Relaxed structures from a DFT study of Al substituting for Co at the coincidence interface of Si-terminated CoSi2(111) with β-Si3N4(0001)

They can include metastable forms and reference structures, such as a clean host or a free molecule. Learned potentials proposed many of the starting structures, and made any amorphous part.

A periodic cell (AlCo19N32Si64), relaxed in r2SCAN with the first 26 atoms held:
116
Lattice="7.5171 0 0 -3.7586 6.51 0 3.7586 -2.17 27.2728" pbc="T T T"
Si 3.755 2.171 0.519
Si 0.167 2.176 0.615
Si -1.964 5.275 0.615
Si 1.785 5.571 0.615
Si 9.728 -1.459 23.218
Si 5.142 -1.187 23.218
Si 7.67 2.648 23.218
N -0.004 4.341 23.22
N 2.367 0.247 23.263
N 6.115 1.931 23.263
N 2.783 4.335 23.263
N 8.937 -1.884 24.659
N 5.17 -0.29 24.659
N 8.434 2.176 24.659
Si 2.268 1.125 24.775
Si 5.404 1.406 24.775
N 3.755 2.171 24.774
Si 3.593 3.982 24.775
Si 9.295 -1.256 26.278
Si 5.535 -0.913 26.278
Si 7.711 2.172 26.278
Si 3.755 2.171 26.638
Co 7.246 -2.151 27.038
Co 9.51 0.845 27.038
Co 5.784 1.308 27.038
Co -0.004 4.341 27.212
Si 3.701 0.015 2.101
Si 5.645 3.201 2.101
Si 1.915 3.289 2.103
Si 7.511 -0.002 2.196
Co 0.044 2.177 2.868
Co 3.755 2.169 2.865
Co -1.901 5.378 2.87
Co 1.843 5.461 2.871
Si 1.892 1.062 3.649
Si 5.645 1.109 3.648
Si -0.005 4.339 3.647
Si 3.727 4.336 3.649
Si -0.004 2.166 5.173
Si 3.752 2.166 5.17
Si -1.887 5.418 5.173
Si 1.87 5.423 5.174
Co 1.875 1.086 5.939
Co 5.627 1.081 5.938
Co -0.006 4.336 5.945
Co 3.755 4.332 5.938
Si 3.746 -0.005 6.705
Si 7.511 -0.002 6.701
Si 5.638 3.247 6.706
Si 1.876 3.26 6.707
Si 5.602 1.038 8.217
Si 1.85 1.131 8.219
Si -0.007 4.335 8.241
Si 3.804 4.331 8.219
Co 3.663 -0.013 9.021
Co 7.511 -0.004 9.006
Co 5.683 3.179 9.023
Co 1.908 3.332 9.023
Si 3.75 2.166 9.703
Si 0.094 2.139 9.772
Si -1.961 5.345 9.773
Si 1.844 5.521 9.771
Si 3.499 -0.099 11.255
Si 7.513 -0.002 11.304
Si 5.844 3.081 11.256
Si 1.917 3.521 11.256
Co 5.464 -0.767 12.152
Co 0.357 2.155 12.153
Al 3.754 2.168 12.24
Co 5.442 5.118 12.152
Si -0.004 4.338 12.576
Si 1.855 0.725 12.932
Si 5.957 1.246 12.931
Si 3.452 4.535 12.931
Si 5.203 -1.091 14.427
Si 0.205 2.544 14.427
N -0.005 4.339 14.433
Si 5.853 5.054 14.428
N 2.301 0.238 14.562
N 6.15 1.877 14.561
N 2.808 4.393 14.561
N 5.113 -0.225 15.94
N 1 2.189 15.94
N 3.753 2.17 15.924
N 5.148 4.544 15.94
Si 2.374 1.172 15.976
Si 5.306 1.474 15.976
Si 3.58 3.863 15.976
Si 5.127 -1.15 17.398
N 2.35 0.22 17.418
N 6.143 1.929 17.418
Si 0.192 2.64 17.398
N -0.005 4.34 17.381
N 2.767 4.36 17.418
Si 5.942 5.019 17.398
N 5.15 -0.217 18.858
Si 2.38 1.143 18.879
Si 5.33 1.494 18.879
N 0.989 2.154 18.858
N 3.754 2.17 18.867
Si 3.551 3.873 18.879
N 5.123 4.573 18.858
Si 9.697 -1.492 20.317
Si 5.128 -1.145 20.317
N 2.359 0.219 20.337
N 6.142 1.938 20.337
Si 7.713 2.638 20.317
N -0.004 4.34 20.306
N 2.762 4.354 20.337
N 5.157 -0.226 21.777
Si 2.375 1.157 21.8
Si 5.322 1.483 21.8
N 0.977 2.154 21.777
N 3.754 2.171 21.804
Si 3.567 3.871 21.8
N 5.129 4.584 21.777

A periodic cell (AlCo19N32Si64), relaxed in r2SCAN with the first 26 atoms held:
116
Lattice="7.5171 0 0 -3.7586 6.51 0 3.7586 -2.17 27.2728" pbc="T T T"
Si 3.755 2.171 0.519
Si 0.167 2.176 0.615
Si -1.964 5.275 0.615
Si 1.785 5.571 0.615
Si 9.728 -1.459 23.218
Si 5.142 -1.187 23.218
Si 7.67 2.648 23.218
N -0.004 4.341 23.22
N 2.367 0.247 23.263
N 6.115 1.931 23.263
N 2.783 4.335 23.263
N 8.937 -1.884 24.659
N 5.17 -0.29 24.659
N 8.434 2.176 24.659
Si 2.268 1.125 24.775
Si 5.404 1.406 24.775
N 3.755 2.171 24.774
Si 3.593 3.982 24.775
Si 9.295 -1.256 26.278
Si 5.535 -0.913 26.278
Si 7.711 2.172 26.278
Si 3.755 2.171 26.638
Co 7.246 -2.151 27.038
Co 9.51 0.845 27.038
Co 5.784 1.308 27.038
Co -0.004 4.341 27.212
Si 3.701 -0.002 2.096
Si 5.647 3.185 2.093
Si 1.919 3.273 2.097
Si 7.514 -0.021 2.189
Co 0.05 2.156 2.854
Co 3.756 2.151 2.852
Co -1.9 5.361 2.86
Co 1.846 5.445 2.855
Si 1.895 1.042 3.633
Si 5.647 1.093 3.62
Si -0.004 4.319 3.613
Si 3.728 4.319 3.625
Si 3.753 2.137 5.15
Si 1.872 5.394 5.149
Si 0 2.13 5.151
Si -1.886 5.386 5.155
Co 5.628 1.048 5.899
Co 1.88 1.054 5.92
Co 0.001 4.297 5.895
Co 3.747 4.302 5.906
Si 5.635 3.215 6.65
Si 3.752 -0.044 6.661
Si 7.513 -0.033 6.668
Si 1.877 3.221 6.689
Si 5.613 1.021 8.174
Si 1.877 1.072 8.2
Si -0.002 4.263 8.172
Si 3.786 4.293 8.18
Co 5.665 3.17 8.945
Co 3.705 -0.099 8.959
Co 7.526 -0.021 8.963
Co 1.901 3.25 9.015
Si 1.886 5.412 9.572
Si 3.768 2.088 9.693
Si -1.949 5.31 9.716
Si 0.035 2.139 9.759
Si 3.454 -0.083 11.187
Si 7.679 0.088 11.222
Si 5.639 3.109 11.176
Si 2.016 3.167 11.283
Co 3.821 1.964 11.98
Al 5.62 -0.791 12.093
Co 5.409 5.192 12.14
Co 0.181 2.155 12.169
Si -0.122 4.298 12.518
Si 2.001 0.945 12.923
Si 3.676 3.983 12.948
Si 5.665 1.528 13.076
Si 0.185 2.579 14.445
N 0.004 4.409 14.383
Si 5.834 5.143 14.41
Si 5.244 -1.078 14.509
N 2.811 4.329 14.505
N 2.3 0.315 14.558
N 6.109 2.006 14.672
N 5.131 4.61 15.931
N 5.164 -0.202 15.992
Si 2.359 1.21 15.993
N 0.984 2.226 15.957
N 3.745 2.194 15.999
Si 3.577 3.887 15.975
Si 5.294 1.51 16.057
Si 5.13 -1.136 17.438
N 2.343 0.247 17.428
Si 0.188 2.671 17.421
N -0.012 4.37 17.386
N 2.765 4.375 17.427
Si 5.932 5.05 17.398
N 6.144 1.96 17.477
N 5.149 -0.201 18.888
Si 2.379 1.161 18.892
Si 5.328 1.51 18.919
N 0.994 2.179 18.873
N 3.754 2.183 18.898
Si 3.552 3.884 18.886
N 5.119 4.59 18.86
Si 9.694 -1.482 20.32
Si 5.126 -1.139 20.334
N 2.355 0.227 20.343
Si 7.715 2.65 20.331
N -0.007 4.35 20.314
N 2.761 4.363 20.345
N 6.146 1.949 20.364
N 5.154 -0.221 21.787
Si 2.376 1.161 21.805
Si 5.318 1.487 21.812
N 0.983 2.161 21.783
N 3.754 2.174 21.813
Si 3.567 3.874 21.803
N 5.128 4.588 21.778

A periodic cell (Co20N32Si64), relaxed in r2SCAN with the first 26 atoms held:
116
Lattice="7.5171 0 0 -3.7586 6.51 0 3.7586 -2.17 27.2728" pbc="T T T"
Si 3.755 2.171 0.519
Si 0.167 2.176 0.615
Si -1.964 5.275 0.615
Si 1.785 5.571 0.615
Si 9.728 -1.459 23.218
Si 5.142 -1.187 23.218
Si 7.67 2.648 23.218
N -0.004 4.341 23.22
N 2.367 0.247 23.263
N 6.115 1.931 23.263
N 2.783 4.335 23.263
N 8.937 -1.884 24.659
N 5.17 -0.29 24.659
N 8.434 2.176 24.659
Si 2.268 1.125 24.775
Si 5.404 1.406 24.775
N 3.755 2.171 24.774
Si 3.593 3.982 24.775
Si 9.295 -1.256 26.278
Si 5.535 -0.913 26.278
Si 7.711 2.172 26.278
Si 3.755 2.171 26.638
Co 7.246 -2.151 27.038
Co 9.51 0.845 27.038
Co 5.784 1.308 27.038
Co -0.004 4.341 27.212
Si 3.702 0.015 2.109
Si 5.642 3.203 2.109
Si 1.915 3.288 2.109
Si 7.511 -0.001 2.201
Co 0.045 2.18 2.873
Co 3.756 2.169 2.873
Co -1.901 5.379 2.874
Co 1.844 5.462 2.875
Si 1.894 1.063 3.662
Si 5.65 1.112 3.662
Si -0.003 4.342 3.655
Si 3.728 4.339 3.662
Si -0.001 2.168 5.184
Si 3.752 2.167 5.181
Si -1.887 5.418 5.184
Si 1.871 5.427 5.185
Co 1.873 1.083 5.954
Co 5.631 1.083 5.954
Co -0.007 4.338 5.955
Co 3.752 4.338 5.954
Si 3.747 -0.002 6.724
Si 7.51 -0.002 6.727
Si 5.633 3.248 6.724
Si 1.874 3.257 6.725
Si 1.852 1.103 8.247
Si 5.613 1.054 8.246
Si 3.776 4.337 8.247
Si -0.01 4.333 8.254
Co 3.701 -0.015 9.036
Co 7.506 -0.003 9.036
Co 5.66 3.213 9.034
Co 1.888 3.296 9.035
Si 3.751 2.166 9.706
Si 0.043 2.151 9.799
Si -1.928 5.388 9.799
Si 1.862 5.472 9.798
Si 3.578 -0.01 11.294
Si 5.718 3.105 11.296
Si 1.951 3.399 11.295
Si 7.508 -0.004 11.39
Co 3.75 2.164 11.968
Co 5.512 -0.85 12.141
Co 0.257 2.147 12.142
Co 5.48 5.2 12.141
Si -0.009 4.336 12.542
Si 1.969 0.91 12.9
Si 5.726 1.253 12.901
Si 3.553 4.333 12.899
Si 5.24 -1.129 14.406
Si 0.153 2.526 14.406
N -0.007 4.338 14.406
Si 5.862 5.105 14.405
N 2.338 0.291 14.521
N 6.084 1.881 14.521
N 2.834 4.331 14.521
N 5.143 -0.249 15.918
N 0.963 2.172 15.918
N 5.15 4.582 15.918
Si 2.364 1.187 15.963
Si 5.296 1.456 15.964
N 3.752 2.168 15.963
Si 3.597 3.861 15.964
Si 5.133 -1.159 17.386
N 2.35 0.227 17.406
N 6.136 1.924 17.406
Si 0.181 2.637 17.386
N -0.006 4.339 17.374
N 2.773 4.355 17.407
Si 5.944 5.028 17.386
N 5.151 -0.221 18.849
N 0.985 2.154 18.849
N 5.125 4.574 18.849
Si 2.379 1.145 18.87
Si 5.327 1.491 18.871
N 3.753 2.169 18.877
Si 3.554 3.872 18.871
Si 9.697 -1.492 20.311
Si 5.128 -1.146 20.311
N 2.356 0.22 20.332
N 6.141 1.935 20.332
Si 7.712 2.637 20.311
N -0.005 4.34 20.305
N 2.764 4.355 20.333
N 5.158 -0.228 21.775
Si 2.375 1.157 21.795
Si 5.322 1.482 21.796
N 0.976 2.154 21.775
N 3.754 2.17 21.808
Si 3.567 3.872 21.796
N 5.13 4.585 21.775

A slab (AlCo19N32Si64), relaxed in r2SCAN with the first 26 atoms held:
116
Lattice="7.5171 0 0 -3.7586 6.51 0 0 0 38.84" pbc="T T F"
Si 0.153 2.648 15.513
N -0.004 4.341 15.516
Si -1.548 5.051 15.513
Si 1.383 5.323 15.513
N 2.367 0.247 15.559
N 6.115 1.93 15.559
N 2.783 4.335 15.559
N 0.917 2.176 16.954
N -2.339 4.626 16.954
N 1.41 6.22 16.954
Si 2.268 1.125 17.071
Si 5.404 1.406 17.071
N 3.755 2.171 17.07
Si 3.593 3.981 17.071
Si 0.194 2.171 18.574
Si -1.982 5.254 18.574
Si 1.775 5.597 18.574
Si 3.755 2.171 18.934
Co 1.993 0.845 19.334
Co 5.784 1.308 19.334
Co 3.487 4.359 19.334
Co -0.004 4.341 19.508
Si 7.513 0.001 20.088
Si 3.926 0.006 20.184
Si 1.795 3.105 20.184
Si 5.544 3.401 20.184
N -0.004 4.341 6.503
N 2.314 0.264 6.729
N 6.126 1.877 6.729
N 2.824 4.372 6.729
Si -0.029 2.67 6.983
Si -1.438 5.198 6.983
Si 1.456 5.154 6.983
Si 2.369 1.163 8.148
Si 5.321 1.474 8.148
Si 3.575 3.875 8.148
N 3.755 2.171 8.189
N 1.013 2.253 8.249
N -2.32 4.504 8.249
N 1.296 6.265 8.249
N 2.315 0.241 9.676
N 6.146 1.889 9.676
Si 0.178 2.627 9.728
N -0.004 4.341 9.684
N 2.803 4.383 9.676
Si -1.579 5.04 9.728
Si 1.389 5.355 9.728
Si 2.383 1.146 11.147
Si 5.329 1.495 11.147
Si 3.553 3.872 11.147
N 0.992 2.162 11.168
N 3.755 2.171 11.152
N -2.389 4.567 11.168
N 1.385 6.293 11.168
N 2.36 0.223 12.621
N 6.138 1.937 12.621
Si 0.192 2.638 12.62
N -0.004 4.341 12.611
N 2.765 4.352 12.621
Si -1.576 5.023 12.62
Si 1.373 5.362 12.62
Si 2.377 1.156 14.088
Si 5.322 1.484 14.088
N 0.976 2.152 14.075
N 3.755 2.171 14.1
Si 3.565 3.872 14.088
N -2.389 4.586 14.076
N 1.402 6.284 14.075
Si 1.889 1.032 21.679
Si 5.673 1.131 21.677
Si 3.699 4.357 21.678
Si -0.005 4.344 21.767
Co 3.808 0.016 22.449
Co 7.511 0.001 22.438
Co 1.859 3.203 22.447
Co 5.595 3.298 22.449
Si -0.038 2.17 23.22
Si 3.754 2.172 23.242
Si 1.892 5.397 23.22
Si -1.869 5.455 23.22
Si 3.763 0.009 24.761
Si 7.511 0.005 24.752
Si 1.872 3.248 24.76
Si 5.622 3.266 24.761
Co -0.015 2.171 25.507
Co -1.885 5.44 25.507
Co 1.881 5.423 25.506
Co 3.753 2.174 25.561
Si 1.864 1.088 26.315
Si 5.638 1.079 26.314
Si -0.006 4.343 26.288
Si 3.757 4.351 26.314
Si -0.009 2.177 27.795
Si -1.881 5.432 27.795
Si 1.873 5.427 27.793
Si 3.753 2.176 27.861
Co 1.85 1.08 28.633
Co 5.652 1.075 28.632
Co -0.006 4.345 28.588
Co 3.756 4.37 28.633
Si 3.751 0.009 29.36
Si 7.511 0.006 29.369
Si 1.877 3.261 29.359
Si 5.631 3.257 29.36
Si -0.004 4.34 30.823
Si 1.888 1.095 30.901
Si 5.618 1.092 30.901
Si 3.756 4.325 30.902
Co 3.752 0.007 31.672
Co 1.881 3.254 31.67
Co 5.629 3.25 31.67
Si 3.754 2.17 32.237
Si -0.003 2.415 32.442
Si -1.674 5.302 32.441
Si 1.663 5.305 32.441
Al 7.513 0.001 32.455
